Relaxed structures from a DFT study of the Σ17 (530)[001] symmetric tilt grain boundary in diamond-cubic C

They can include metastable forms and reference structures, such as a clean host or a free molecule. Learned potentials proposed many of the starting structures, and made any amorphous part.

One form of the boundary (C132), relaxed in r2SCAN:
132
Lattice="3.56 0 0 0 10.3792 0 0 0 20.3197" pbc="T T T"
C 2.222 1.988 0.271
C 3.118 7.177 0.271
C 1.338 3.202 0.61
C 0.442 8.392 0.61
C 2.236 4.423 0.91
C 3.104 9.612 0.91
C 0.423 0.457 1.193
C 1.357 5.646 1.193
C 3.093 1.686 1.488
C 2.247 6.876 1.488
C 0.433 2.902 1.832
C 1.347 8.091 1.832
C 3.122 4.115 2.145
C 2.219 9.304 2.145
C 1.307 0.148 2.411
C 0.473 5.337 2.411
C 2.175 1.382 2.678
C 3.165 6.572 2.678
C 1.296 2.6 3.072
C 0.484 7.789 3.072
C 2.206 3.808 3.402
C 3.134 8.998 3.402
C 1.363 5.03 3.635
C 0.417 10.22 3.635
C 3.012 1.087 3.85
C 2.328 6.277 3.85
C 0.323 2.286 4.29
C 1.457 7.476 4.29
C 3.087 3.514 4.686
C 2.253 8.704 4.686
C 0.456 4.699 4.872
C 1.324 9.888 4.872
C 2.124 0.757 5.016
C 3.216 5.946 5.016
C 0.89 1.669 5.521
C 0.89 6.858 5.521
C 3.216 0.757 6.025
C 2.124 5.946 6.025
C 1.324 4.699 6.169
C 0.456 9.888 6.169
C 2.253 3.514 6.355
C 3.087 8.704 6.355
C 1.457 2.286 6.751
C 0.323 7.476 6.751
C 2.328 1.087 7.192
C 3.012 6.277 7.192
C 0.417 5.03 7.406
C 1.363 10.22 7.406
C 3.134 3.808 7.639
C 2.206 8.998 7.639
C 0.484 2.6 7.969
C 1.296 7.789 7.969
C 3.165 1.382 8.363
C 2.175 6.572 8.363
C 0.473 0.148 8.63
C 1.307 5.337 8.63
C 2.219 4.115 8.896
C 3.122 9.304 8.896
C 1.347 2.902 9.209
C 0.433 8.091 9.209
C 2.247 1.686 9.553
C 3.093 6.876 9.553
C 1.357 0.457 9.848
C 0.423 5.646 9.848
C 3.104 4.423 10.131
C 2.236 9.612 10.131
C 0.442 3.202 10.431
C 1.338 8.392 10.431
C 3.118 1.988 10.77
C 2.222 7.177 10.77
C 0.456 0.767 11.07
C 1.324 5.956 11.07
C 2.203 4.733 11.353
C 3.137 9.922 11.353
C 1.313 3.503 11.648
C 0.467 8.693 11.648
C 2.213 2.288 11.992
C 3.127 7.477 11.992
C 1.341 1.075 12.304
C 0.439 6.264 12.304
C 3.087 5.042 12.571
C 2.253 10.232 12.571
C 0.395 3.808 12.838
C 1.385 8.997 12.838
C 3.076 2.59 13.232
C 2.264 7.78 13.232
C 0.426 1.381 13.562
C 1.354 6.571 13.562
C 3.143 0.159 13.795
C 2.197 5.349 13.795
C 1.232 4.102 14.009
C 0.548 9.292 14.009
C 2.103 2.903 14.45
C 3.237 8.093 14.45
C 1.307 1.675 14.846
C 0.473 6.865 14.846
C 2.236 0.491 15.032
C 3.104 5.68 15.032
C 0.344 4.433 15.176
C 1.436 9.623 15.176
C 2.67 3.521 15.68
C 2.67 8.71 15.68
C 1.436 4.433 16.185
C 0.344 9.623 16.185
C 3.104 0.491 16.329
C 2.236 5.68 16.329
C 0.473 1.675 16.515
C 1.307 6.865 16.515
C 3.237 2.903 16.911
C 2.103 8.093 16.911
C 0.548 4.102 17.351
C 1.232 9.292 17.351
C 2.197 0.159 17.566
C 3.143 5.349 17.566
C 1.354 1.381 17.799
C 0.426 6.571 17.799
C 2.264 2.59 18.129
C 3.076 7.78 18.129
C 1.385 3.808 18.523
C 0.395 8.997 18.523
C 2.253 5.042 18.789
C 3.087 10.232 18.789
C 0.439 1.075 19.056
C 1.341 6.264 19.056
C 3.127 2.288 19.369
C 2.213 7.477 19.369
C 0.467 3.503 19.713
C 1.313 8.693 19.713
C 3.137 4.733 20.008
C 2.203 9.922 20.008
C 1.324 0.767 20.29
C 0.456 5.956 20.29

One form of the boundary (C128), relaxed in r2SCAN:
128
Lattice="3.56 0 0 0 10.3792 0 0 0 19.6763" pbc="T T T"
C 0.583 8.676 0.123
C 2.368 4.729 0.319
C 3.252 9.917 0.381
C 0.576 0.777 0.616
C 1.478 5.95 0.649
C 3.247 2.009 0.87
C 2.362 7.156 1.002
C 0.582 3.223 1.198
C 1.467 8.37 1.33
C 3.258 4.43 1.551
C 2.356 9.602 1.584
C 1.472 0.462 1.819
C 0.588 5.65 1.881
C 2.363 1.703 2.077
C 3.249 6.858 2.242
C 1.476 2.921 2.423
C 0.569 8.065 2.562
C 2.371 4.126 2.781
C 3.237 9.291 2.805
C 0.575 0.149 3.012
C 1.486 5.347 3.101
C 3.263 1.394 3.25
C 2.358 6.559 3.506
C 0.585 2.611 3.641
C 1.449 7.77 3.836
C 3.269 3.815 4.023
C 2.321 8.99 4.042
C 1.442 10.22 4.21
C 0.628 5.05 4.297
C 2.384 1.097 4.385
C 1.512 2.279 4.814
C 3.287 6.243 4.763
C 0.509 7.494 5.177
C 2.322 3.453 5.269
C 3.148 8.723 5.328
C 0.48 9.927 5.402
C 3.235 0.774 5.528
C 1.463 4.672 5.494
C 0.89 1.676 6.019
C 2.67 5.608 6.019
C 2.105 0.774 6.51
C 0.317 4.672 6.544
C 1.3 9.927 6.636
C 2.192 8.723 6.711
C 3.018 3.453 6.77
C 1.271 7.494 6.861
C 0.268 2.279 7.224
C 2.053 6.243 7.275
C 2.956 1.097 7.653
C 1.152 5.05 7.741
C 0.338 10.22 7.828
C 2.072 3.815 8.015
C 3.019 8.99 7.996
C 0.331 7.77 8.202
C 1.195 2.611 8.397
C 2.983 6.559 8.532
C 2.078 1.394 8.788
C 0.294 5.347 8.937
C 1.205 0.149 9.026
C 2.103 9.291 9.233
C 2.969 4.126 9.257
C 1.211 8.065 9.476
C 0.304 2.921 9.615
C 2.092 6.858 9.796
C 2.977 1.703 9.961
C 0.308 0.462 10.219
C 1.192 5.65 10.157
C 2.082 4.43 10.487
C 2.984 9.602 10.454
C 0.313 8.37 10.709
C 1.198 3.223 10.841
C 2.978 7.156 11.036
C 2.093 2.009 11.168
C 1.204 0.777 11.423
C 0.302 5.95 11.389
C 2.972 4.729 11.719
C 2.088 9.917 11.657
C 1.197 8.676 11.915
C 0.312 3.521 12.08
C 2.084 7.458 12.261
C 2.991 2.314 12.4
C 0.323 1.088 12.643
C 1.189 6.253 12.619
C 2.074 5.032 12.939
C 2.985 10.23 12.851
C 0.298 8.986 13.088
C 1.202 3.82 13.344
C 2.975 7.768 13.479
C 2.111 2.609 13.674
C 1.239 1.39 13.88
C 0.292 6.564 13.861
C 2.118 0.159 14.049
C 2.932 5.329 14.135
C 1.176 9.282 14.224
C 0.273 4.136 14.601
C 2.048 8.1 14.653
C 3.051 2.886 15.016
C 1.238 6.926 15.107
C 3.08 0.452 15.24
C 0.412 1.656 15.166
C 2.097 5.707 15.332
C 0.325 9.605 15.366
C 0.89 4.771 15.857
C 2.67 8.703 15.857
C 1.455 9.605 16.348
C 3.243 5.707 16.382
C 2.261 0.452 16.474
C 1.368 1.656 16.549
C 0.542 6.926 16.608
C 2.289 2.886 16.699
C 1.507 4.136 17.113
C 3.292 8.1 17.062
C 0.604 9.282 17.491
C 2.408 5.329 17.579
C 3.222 0.159 17.666
C 0.541 1.39 17.835
C 1.489 6.564 17.854
C 3.229 2.609 18.04
C 2.365 7.768 18.235
C 0.578 3.82 18.37
C 1.483 8.986 18.627
C 3.266 5.032 18.775
C 2.355 10.23 18.864
C 1.457 1.088 19.072
C 0.591 6.253 19.095
C 2.349 2.314 19.314
C 3.257 7.458 19.453
C 1.468 3.521 19.634

One form of the boundary (C132), relaxed in r2SCAN:
132
Lattice="3.56 0 0 0 10.3792 0 0 0 20.3023" pbc="T T T"
C 0.586 10.073 0.085
C 2.361 6.116 0.25
C 3.246 0.918 0.352
C 0.571 2.137 0.632
C 1.476 7.329 0.586
C 3.24 3.355 0.927
C 2.37 8.539 0.975
C 0.577 4.581 1.2
C 1.478 9.763 1.298
C 3.258 5.805 1.481
C 2.358 0.608 1.579
C 0.59 7.03 1.804
C 1.46 1.834 1.852
C 2.351 3.053 2.147
C 3.256 8.24 2.192
C 1.466 4.272 2.427
C 0.581 9.453 2.529
C 2.366 5.495 2.694
C 3.25 0.299 2.806
C 1.491 6.724 2.994
C 0.574 1.536 3.07
C 3.23 2.757 3.374
C 2.37 7.933 3.426
C 0.559 3.963 3.655
C 1.476 9.144 3.79
C 3.247 5.18 3.901
C 2.353 10.374 4.037
C 0.629 6.423 4.154
C 1.466 1.24 4.274
C 2.335 2.473 4.621
C 3.301 7.606 4.64
C 1.43 3.667 4.912
C 2.305 4.832 5.093
C 0.548 8.831 5.088
C 1.485 6.038 5.3
C 3.202 10.083 5.291
C 0.584 1.005 5.448
C 3.264 2.238 5.843
C 2.705 6.907 5.845
C 0.501 3.488 6.26
C 0.355 5.951 6.299
C 3.118 4.691 6.356
C 1.425 0.761 6.631
C 2.222 9.881 6.573
C 1.279 8.678 6.669
C 2.635 1.718 7.084
C 2.076 7.427 7.086
C 1.196 6.195 7.482
C 0.295 0.848 7.629
C 2.138 4.894 7.639
C 1.232 3.641 7.841
C 3.035 10.022 7.837
C 0.35 8.857 8.017
C 2.039 2.417 8.29
C 3.005 7.663 8.309
C 0.314 6.43 8.656
C 1.151 1.234 8.776
C 2.988 5.185 8.892
C 2.093 10.37 9.028
C 0.304 3.955 9.139
C 1.221 9.153 9.275
C 2.97 2.744 9.503
C 2.11 7.947 9.556
C 0.289 1.535 9.935
C 1.206 6.726 9.859
C 2.09 5.489 10.123
C 2.974 0.306 10.236
C 1.199 4.263 10.401
C 0.314 9.462 10.503
C 2.084 3.051 10.737
C 2.989 8.243 10.783
C 1.19 1.84 11.126
C 0.32 7.024 11.078
C 2.082 0.616 11.449
C 2.983 5.798 11.351
C 0.302 4.574 11.632
C 1.203 9.771 11.73
C 2.97 3.349 11.955
C 2.1 8.545 12.003
C 0.304 2.139 12.343
C 1.209 7.326 12.298
C 2.094 6.107 12.578
C 2.979 0.926 12.68
C 1.194 4.884 12.845
C 0.31 10.08 12.958
C 2.069 3.655 13.145
C 2.986 8.843 13.221
C 0.33 7.622 13.525
C 1.19 2.446 13.578
C 3.001 6.416 13.806
C 2.084 1.235 13.941
C 0.313 5.199 14.052
C 1.207 0.005 14.189
C 2.931 3.956 14.305
C 2.094 9.139 14.425
C 0.259 2.773 14.791
C 1.225 7.906 14.772
C 2.13 6.712 15.063
C 3.012 1.549 15.24
C 1.255 5.547 15.244
C 0.358 0.296 15.442
C 2.075 4.341 15.451
C 2.976 9.374 15.599
C 0.855 3.472 15.996
C 0.296 8.141 15.994
C 3.059 6.891 16.411
C 3.205 4.429 16.45
C 0.442 5.688 16.508
C 1.338 0.498 16.724
C 2.281 1.702 16.821
C 2.135 9.618 16.782
C 1.484 2.952 17.238
C 0.925 8.661 17.235
C 2.364 4.184 17.633
C 1.422 5.485 17.79
C 3.265 9.531 17.78
C 0.525 0.357 17.988
C 2.328 6.738 17.992
C 3.21 1.522 18.168
C 1.521 7.963 18.441
C 0.555 2.716 18.46
C 3.246 3.949 18.807
C 2.409 9.145 18.927
C 0.573 5.195 19.043
C 1.467 0.009 19.179
C 3.256 6.424 19.29
C 2.339 1.226 19.426
C 1.45 2.432 19.707
C 0.59 7.636 19.654
C 2.354 3.654 20.01
C 3.271 8.844 20.086
C 1.47 4.89 20.274

The cleaved cell (C132), relaxed in r2SCAN:
132
Lattice="3.56 0 0 0 10.3792 0 0 0 33.3197" pbc="T T F"
C 0.119 2.172 6.818
C 3.17 0.903 6.995
C 1.975 6.064 7.094
C 1.488 4.803 7.239
C 0.362 9.991 7.214
C 2.306 3.431 7.479
C 3.297 8.712 7.463
C 1.302 2.345 7.745
C 0.552 7.385 7.763
C 2.139 1.072 8.039
C 3.141 6.273 8.025
C 0.417 4.995 8.333
C 1.365 10.208 8.318
C 2.254 8.964 8.608
C 3.119 3.793 8.7
C 0.443 2.596 9.023
C 1.377 7.75 8.972
C 3.107 1.371 9.298
C 2.25 6.548 9.31
C 0.448 0.134 9.581
C 1.34 5.332 9.599
C 2.224 4.113 9.908
C 3.137 9.292 9.873
C 1.34 2.887 10.218
C 0.472 8.074 10.189
C 2.23 1.664 10.52
C 3.14 6.853 10.515
C 1.347 0.444 10.81
C 0.453 5.637 10.823
C 3.116 4.417 11.127
C 2.243 9.599 11.102
C 0.446 3.189 11.427
C 1.357 8.377 11.408
C 3.12 1.969 11.744
C 2.245 7.161 11.738
C 0.458 0.751 12.043
C 1.347 5.945 12.049
C 2.22 4.724 12.342
C 3.144 9.91 12.327
C 1.323 3.491 12.636
C 0.481 8.679 12.623
C 2.219 2.272 12.97
C 3.144 7.463 12.965
C 1.349 1.06 13.28
C 0.455 6.253 13.283
C 2.262 10.218 13.547
C 3.102 5.031 13.557
C 0.407 3.795 13.823
C 1.396 8.984 13.814
C 3.086 2.576 14.211
C 2.277 7.767 14.207
C 0.436 1.368 14.539
C 1.368 6.559 14.541
C 3.153 0.146 14.771
C 2.211 5.338 14.778
C 1.244 4.09 14.993
C 0.559 9.279 14.986
C 2.114 2.89 15.43
C 3.249 8.08 15.426
C 1.318 1.662 15.824
C 0.485 6.852 15.825
C 2.247 0.478 16.009
C 3.116 5.668 16.014
C 0.356 4.42 16.159
C 1.447 9.61 16.153
C 2.681 3.507 16.662
C 2.681 8.697 16.657
C 1.447 4.42 17.167
C 0.356 9.61 17.161
C 3.116 0.478 17.306
C 2.247 5.667 17.311
C 0.485 1.663 17.494
C 1.318 6.851 17.496
C 3.249 2.89 17.893
C 2.114 8.079 17.889
C 0.559 4.089 18.334
C 1.244 9.279 18.327
C 2.211 0.148 18.542
C 3.153 5.336 18.548
C 1.368 1.369 18.779
C 0.436 6.557 18.781
C 2.277 2.577 19.113
C 3.086 7.765 19.109
C 1.396 3.795 19.505
C 0.407 8.985 19.497
C 2.262 5.028 19.773
C 3.102 10.22 19.763
C 0.455 1.063 20.037
C 1.349 6.25 20.04
C 3.144 2.274 20.355
C 2.219 7.462 20.35
C 0.481 3.49 20.696
C 1.323 8.68 20.684
C 3.144 4.72 20.993
C 2.22 9.914 20.977
C 1.347 0.755 21.271
C 0.458 5.941 21.277
C 2.245 1.971 21.582
C 3.12 7.158 21.576
C 1.357 3.187 21.911
C 0.446 8.379 21.893
C 2.243 4.41 22.218
C 3.116 9.606 22.193
C 0.453 0.447 22.496
C 1.347 5.633 22.509
C 3.14 1.663 22.805
C 2.23 6.854 22.8
C 0.472 2.884 23.131
C 1.34 8.077 23.101
C 3.137 4.102 23.447
C 2.224 9.303 23.411
C 1.34 0.143 23.721
C 0.448 5.324 23.739
C 2.25 1.359 24.01
C 3.107 6.561 24.022
C 1.377 2.561 24.348
C 0.443 7.785 24.296
C 3.119 8.983 24.619
C 2.254 3.775 24.711
C 1.365 5.018 25.002
C 0.417 10.184 24.987
C 3.141 1.084 25.294
C 2.139 6.262 25.28
C 0.552 2.196 25.557
C 1.302 7.534 25.575
C 2.306 8.621 25.84
C 3.297 3.522 25.857
C 0.362 4.802 26.106
C 1.488 9.992 26.081
C 1.975 0.874 26.225
C 3.17 6.093 26.324
C 0.119 7.362 26.502

The cleaved cell (C132), relaxed in r2SCAN:
132
Lattice="3.56 0 0 0 10.3792 0 0 0 33.3197" pbc="T T F"
C 0.045 2.196 6.974
C 1.736 7.385 6.974
C 3.092 0.896 7.116
C 2.248 6.086 7.116
C 1.575 4.768 7.313
C 0.206 9.957 7.313
C 2.345 3.388 7.598
C 2.995 8.577 7.598
C 1.268 2.333 7.888
C 0.513 7.523 7.888
C 2.054 1.046 8.162
C 3.286 6.236 8.162
C 0.537 4.992 8.47
C 1.243 10.182 8.47
C 3.154 3.792 8.836
C 2.187 8.982 8.836
C 0.435 2.586 9.167
C 1.345 7.775 9.167
C 3.064 1.361 9.446
C 2.276 6.551 9.446
C 0.396 0.136 9.736
C 1.385 5.325 9.736
C 2.248 4.11 10.048
C 3.092 9.3 10.048
C 1.338 2.882 10.363
C 0.443 8.072 10.363
C 2.208 1.662 10.671
C 3.132 6.851 10.671
C 1.319 0.445 10.965
C 0.461 5.634 10.965
C 3.124 4.412 11.272
C 2.217 9.602 11.272
C 0.444 3.187 11.575
C 1.337 8.377 11.575
C 3.108 1.968 11.894
C 2.232 7.158 11.894
C 0.44 0.752 12.199
C 1.341 5.941 12.199
C 2.217 4.722 12.489
C 3.124 9.911 12.489
C 1.317 3.489 12.786
C 0.463 8.678 12.786
C 2.209 2.271 13.122
C 3.131 7.461 13.122
C 1.335 1.06 13.435
C 0.445 6.25 13.435
C 3.094 5.028 13.707
C 2.247 10.218 13.707
C 0.399 3.794 13.974
C 1.381 8.983 13.974
C 3.076 2.575 14.363
C 2.264 7.764 14.363
C 0.424 1.367 14.694
C 1.357 6.556 14.694
C 3.14 0.146 14.929
C 2.201 5.335 14.929
C 1.235 4.088 15.145
C 0.546 9.277 15.145
C 2.104 2.888 15.583
C 3.237 8.078 15.583
C 1.307 1.661 15.979
C 0.474 6.85 15.979
C 2.235 0.476 16.166
C 3.105 5.666 16.166
C 0.346 4.419 16.311
C 1.435 9.608 16.311
C 2.672 3.506 16.815
C 2.669 8.695 16.815
C 1.437 4.418 17.319
C 0.344 9.608 17.319
C 3.104 0.476 17.463
C 2.237 5.666 17.463
C 0.474 1.661 17.649
C 1.306 6.85 17.649
C 3.239 2.888 18.046
C 2.101 8.078 18.046
C 0.55 4.088 18.485
C 1.231 9.277 18.485
C 2.198 0.145 18.7
C 3.143 5.335 18.7
C 1.356 1.367 18.934
C 0.424 6.557 18.934
C 2.268 2.575 19.265
C 3.072 7.765 19.265
C 1.388 3.793 19.656
C 0.392 8.983 19.656
C 2.254 5.027 19.923
C 3.087 10.217 19.923
C 0.442 1.06 20.191
C 1.338 6.25 20.191
C 3.135 2.272 20.506
C 2.205 7.461 20.506
C 0.477 3.489 20.846
C 1.304 8.678 20.846
C 3.142 4.719 21.14
C 2.199 9.909 21.14
C 1.329 0.752 21.425
C 0.452 5.941 21.425
C 2.235 1.97 21.731
C 3.106 7.159 21.731
C 1.359 3.187 22.06
C 0.422 8.376 22.06
C 2.254 4.411 22.365
C 3.086 9.601 22.365
C 0.424 0.443 22.65
C 1.356 5.633 22.65
C 3.122 1.663 22.952
C 2.218 6.852 22.952
C 0.476 2.887 23.278
C 1.304 8.076 23.278
C 3.171 4.103 23.59
C 2.169 9.293 23.59
C 1.281 0.14 23.875
C 0.5 5.33 23.875
C 2.215 1.366 24.151
C 3.125 6.555 24.151
C 1.376 2.57 24.488
C 0.404 7.759 24.488
C 2.321 3.77 24.855
C 3.019 8.96 24.855
C 1.51 5.015 25.16
C 0.271 10.204 25.16
C 3.047 1.112 25.432
C 2.294 6.302 25.432
C 0.568 2.164 25.726
C 1.213 7.354 25.726
C 3.358 3.546 26.012
C 1.983 8.736 26.012
C 0.471 4.865 26.205
C 1.31 10.054 26.205
C 1.822 0.976 26.346
C 3.518 6.166 26.346
